Relaxed structures: Pm-3m PrMg(110) on C2/m Zn2V2O7(021)

2 cells of PrMg(110) on 1 of Zn2V2O7(021), with [1-1-1] along [100]; the film is strained by +0.7% and −5.0% in the plane and +0.6% along its normal. The learned potential PET-MAD placed the film on the substrate, for up to three pairs of terminations. DFT then relaxed up to 6 Å on each side of the interface, with the rest of the substrate held and the rest of the film rigid, and the same atoms of each slab alone.

The interface (10 Mg, 42 O, 10 Pr, 12 V and 12 Zn atoms), relaxed in r2SCAN+rVV10:
86
Lattice="6.4481 0 0 -2.0215 6.4144 0 0 0 44.8" pbc="T T F"
O 3.028 5.713 6.625
O 0.895 4.731 8.02
O 1.679 0.934 8.071
V 2.855 5.232 8.11
Zn 1.151 2.752 8.435
O 2.959 3.383 8.388
O 4.648 5.158 8.669
V -0.269 5.83 8.772
Zn 4.196 2.13 8.986
O 4.431 0.213 9.137
O -0.398 2.641 9.591
O 0.046 5.936 10.472
O 3.971 2.116 11.046
Zn 3.96 0.007 11.152
V -0.273 2.527 11.337
O 1.443 2.941 11.514
O 3.246 4.928 11.531
O -0.305 0.972 11.908
V 3.08 3.301 11.984
Zn -1.149 5.775 12.05
O -0.956 3.747 12.375
O 2.841 0.041 12.839
O 3.224 3.057 13.652
O -1.353 5.757 14.124
Zn 5.245 3.712 14.434
V 0.944 6.202 14.515
O 0 2.147 14.688
O 4.644 0.153 14.836
O 0.819 4.573 14.983
V -0.125 0.518 15.156
Zn 2.021 3.008 15.237
O 2.172 0.963 15.547
O 4.043 3.663 16.019
O 0 0.264 16.832
O 1.871 2.964 17.305
Zn 2.021 0.92 17.615
V 4.168 3.409 17.695
O 1.202 5.769 17.868
O -0.601 3.775 18.016
O 4.043 1.78 18.163
V 1.077 4.14 18.336
Zn 5.245 0.215 18.417
O 3.375 4.585 18.727
O 0.819 0.87 19.199
O 1.202 3.886 20.013
O 5.039 0.2 20.479
Zn 3.22 4.503 20.736
V 0.951 0.573 20.854
O 4.35 2.887 21.165
O -1.304 5.337 21.209
O 2.6 0.844 21.385
Zn -0.166 3.74 21.459
V 4.29 1.248 21.622
O 0.146 1.744 21.936
O 2.111 4.606 22.359
O 4.562 1.008 23.4
O -0.244 4.198 23.487
Zn 0.126 1.287 23.825
V 1.729 4.276 23.93
O 1.699 2.494 24.396
O 3.492 4.389 24.644
Zn 3.646 1.986 24.818
V -1.171 4.572 24.92
O 0.561 0.191 25.42
O 0.926 5.026 25.582
Pr 2.969 5.893 26.542
Pr 0.605 2.732 26.594
Mg -0.157 6.142 26.912
O -1.369 4.44 26.978
Mg 3.937 2.737 27.306
Mg 5.971 1.298 29.55
Mg 1.897 4.408 29.532
Pr -1.307 4.585 29.546
Pr 2.754 1.205 29.799
Pr 0.689 2.862 32.464
Mg 3.913 2.862 32.464
Mg -0.321 6.069 32.464
Pr 2.903 6.069 32.464
Pr 2.827 1.229 35.222
Pr 5.04 4.437 35.222
Mg 6.05 1.234 35.397
Mg 1.815 4.442 35.397
Mg 3.975 2.813 37.885
Mg -0.26 6.02 37.885
Pr 0.751 2.817 38.144
Pr 2.964 6.024 38.144

The strained slab of Pm-3m PrMg(110) alone (10 Mg and 10 Pr atoms), relaxed in r2SCAN+rVV10:
20
Lattice="6.4481 0 0 -2.0215 6.4144 0 0 0 25.6" pbc="T T F"
Pr 0.236 3.243 7.108
Pr 2.621 6.183 7.114
Mg 3.455 2.904 7.346
Mg 1.423 0.106 7.352
Mg 5.678 1.504 9.786
Mg 1.434 4.702 9.858
Pr 4.659 4.708 10
Pr 2.452 1.501 10.105
Pr 0.34 3.103 12.728
Mg 3.564 3.103 12.728
Mg -0.671 6.31 12.728
Pr 2.553 6.31 12.728
Pr 2.478 1.471 15.486
Pr 4.691 4.678 15.486
Mg 5.7 1.476 15.661
Mg 1.465 4.683 15.661
Mg 3.626 3.054 18.149
Mg -0.609 6.261 18.149
Pr 0.401 3.058 18.408
Pr 2.615 6.265 18.408
